Relaxed structures: Pm-3m NdHg(100) on Fd-3m ZnGa2O4(100)

5 cells of NdHg(100) on 2 of ZnGa2O4(100), with [02-1] along [001]; the film is strained by −2.1% and −2.1% in the plane and +3.6% along its normal. The learned potential PET-MAD placed the film on the substrate, for up to three pairs of terminations. DFT then relaxed up to 6 Å on each side of the interface, with the rest of the substrate held and the rest of the film rigid, and the same atoms of each slab alone.

The strained slab of Pm-3m NdHg(100) alone (20 Hg and 20 Nd atoms), relaxed in r2SCAN+rVV10:
40
Lattice="5.8848 5.8848 0 -5.8848 5.8848 0 0 0 28" pbc="T T F"
Nd -0.746 2.901 7.466
Nd 3.955 5.244 7.479
Nd 0.438 6.427 7.485
Nd -3.101 7.598 7.471
Nd 1.596 9.951 7.492
Hg 0.423 0.552 9.199
Hg 1.604 4.062 9.213
Hg -1.924 5.249 9.199
Hg 2.798 7.604 9.211
Hg -0.761 8.776 9.217
Nd -0.751 2.899 11.18
Nd 3.96 5.249 11.178
Nd 0.429 6.427 11.173
Nd -3.107 7.598 11.179
Nd 1.604 9.959 11.174
Hg 0.427 0.542 13.078
Hg 1.604 4.073 13.078
Hg -1.927 5.25 13.078
Hg 2.781 7.604 13.078
Hg -0.75 8.781 13.078
Nd -0.75 2.896 15.046
Nd 3.958 5.25 15.046
Nd 0.427 6.427 15.046
Nd -3.104 7.604 15.046
Nd 1.604 9.958 15.046
Hg 0.433 0.542 17.134
Hg 1.61 4.073 17.134
Hg -1.921 5.25 17.134
Hg 2.787 7.604 17.134
Hg -0.744 8.78 17.134
Nd -0.745 2.889 19.193
Nd 3.963 5.242 19.193
Nd 0.432 6.42 19.193
Nd -3.099 7.596 19.193
Nd 1.609 9.95 19.193
Hg 0.432 0.533 21.096
Hg 1.609 4.064 21.096
Hg -1.922 5.241 21.096
Hg 2.786 7.594 21.096
Hg -0.745 8.771 21.096

The interface (36 Ga, 20 Hg, 20 Nd, 72 O and 18 Zn atoms), relaxed in r2SCAN+rVV10:
166
Lattice="5.8848 5.8848 0 -5.8848 5.8848 0 0 0 48" pbc="T T F"
O 1.43 2.676 6.552
O -1.661 3.878 6.571
O 1.43 8.561 6.552
O -1.661 9.763 6.571
Ga -0.043 3.439 6.914
Ga -0.043 9.323 6.914
Zn -2.963 2.997 7.607
Zn 2.922 2.997 7.607
O -0.057 1.24 8.709
O 0.058 4.543 8.66
O -0.058 7.125 8.709
O 0.058 10.428 8.66
O -2.935 7.192 8.833
O 2.95 7.193 8.833
O -2.989 4.616 8.915
O 2.896 4.616 8.915
Ga -1.454 5.833 8.858
Ga 4.431 5.833 8.858
Ga -4.465 5.943 8.912
Ga 1.42 5.943 8.912
Zn 0.006 2.873 9.838
Zn 0.006 8.758 9.838
O -4.28 5.912 10.845
O -1.612 5.873 10.817
O 1.605 5.912 10.845
O 4.273 5.873 10.817
Ga -2.958 4.418 10.888
Ga 2.927 4.418 10.888
Ga -2.922 7.365 10.87
Ga 2.963 7.365 10.87
O -1.606 2.945 10.964
O 1.61 2.937 10.967
O -1.606 8.83 10.964
O 1.61 8.822 10.967
Zn -0.013 5.886 11.953
Zn 5.872 5.886 11.953
O -2.942 4.279 12.865
O 2.942 4.279 12.865
O -2.942 7.49 12.865
O 2.942 7.49 12.865
Ga -1.471 2.942 12.96
Ga 1.471 2.942 12.96
Ga -1.471 8.827 12.96
Ga 1.471 8.827 12.96
O 0 1.605 13.055
O 0 4.279 13.055
O 0 7.49 13.055
O 0 10.164 13.055
Zn -2.942 5.885 14
Zn 2.942 5.885 14
O -1.337 2.942 14.946
O 1.337 2.942 14.946
O -1.337 8.827 14.946
O 1.337 8.827 14.946
Ga 0 1.471 15.04
Ga 0 4.414 15.04
Ga 0 7.356 15.04
Ga 0 10.298 15.04
O -4.548 5.885 15.136
O -1.337 5.885 15.136
O 1.337 5.885 15.136
O 4.548 5.885 15.136
Zn -2.942 2.942 16.081
Zn 2.942 2.942 16.081
O 0 1.337 17.026
O 0 4.548 17.026
O 0 7.222 17.026
O 0 10.433 17.026
Ga -4.414 5.885 17.121
Ga -1.471 5.885 17.121
Ga 1.471 5.885 17.121
Ga 4.414 5.885 17.121
O -2.942 4.548 17.216
O 2.942 4.548 17.216
O -2.942 7.222 17.216
O 2.942 7.222 17.216
Zn 0 2.942 18.161
Zn 0 8.827 18.161
O -4.279 5.885 19.107
O -1.605 5.885 19.107
O 1.605 5.885 19.107
O 4.279 5.885 19.107
Ga -2.942 4.414 19.202
Ga 2.942 4.414 19.202
Ga -2.942 7.356 19.202
Ga 2.942 7.356 19.202
O -1.605 2.942 19.297
O 1.605 2.942 19.297
O -1.605 8.827 19.297
O 1.606 8.827 19.297
Zn 0.002 11.637 20.217
Zn 0.002 5.992 20.255
O -0.022 1.586 21.236
Ga 1.471 2.937 21.239
Ga -1.478 2.961 21.222
O -2.939 4.273 21.157
O 2.932 4.282 21.2
O -2.925 7.499 21.202
O 2.913 7.533 21.157
O 0.013 4.298 21.295
Ga -1.444 8.881 21.436
Ga 1.425 8.865 21.362
O -0.003 10.122 21.398
O -0.003 7.471 21.599
Zn -2.808 5.823 22.218
Zn 2.809 5.95 22.189
Ga -0.108 1.338 23.093
O -1.269 2.978 23.163
Ga 0.004 4.438 23.217
O 1.271 2.889 23.259
O -4.476 6.077 23.372
O -1.599 8.738 23.414
O 1.591 8.8 23.376
O 1.361 5.716 23.509
O -1.375 5.745 23.648
O 4.207 6.348 23.672
Ga -0.01 7.369 23.663
Zn -3.13 7.67 23.961
Ga 0.91 10.349 24.293
Zn 3.223 8.131 24.444
Nd 3.156 4.7 24.938
O -3.21 7.325 25.816
O -1.597 3.092 25.951
O 1.24 4.064 26.088
Nd -1.865 5.536 26.07
O 2.285 6.807 26.066
Ga 0.353 7.651 26.156
Nd 0.634 1.981 26.624
Ga 0.537 10.193 26.679
Nd 2.957 8.385 27.646
Nd 1.453 5.33 27.865
Hg 4.598 5.55 28.28
Hg -0.227 7.822 28.93
Hg -4.121 5.321 29.033
Hg 2.755 2.851 29.291
Hg -1.031 4.274 29.41
Nd 0.125 1.764 30.706
Nd -0.843 10.054 31.139
Nd -2.122 6.505 31.204
Nd 2.541 8.789 31.348
Nd 1.496 5.224 31.383
Hg 2.623 2.915 33.1
Hg -0.908 4.092 33.1
Hg -4.439 5.269 33.1
Hg 3.8 6.446 33.1
Hg 0.269 7.623 33.1
Nd 0.269 1.738 35.069
Nd 1.446 5.269 35.069
Nd -2.085 6.446 35.069
Nd 2.623 8.8 35.069
Nd -0.908 9.977 35.069
Hg 2.629 2.915 37.156
Hg -0.902 4.092 37.156
Hg -4.433 5.269 37.156
Hg 3.806 6.446 37.156
Hg 0.275 7.623 37.156
Nd 0.274 1.731 39.215
Nd 1.451 5.262 39.215
Nd -2.08 6.439 39.215
Nd 2.627 8.793 39.215
Nd -0.903 9.97 39.215
Hg 2.628 2.906 41.118
Hg -0.903 4.083 41.118
Hg -4.434 5.26 41.118
Hg 3.805 6.437 41.118
Hg 0.274 7.614 41.118
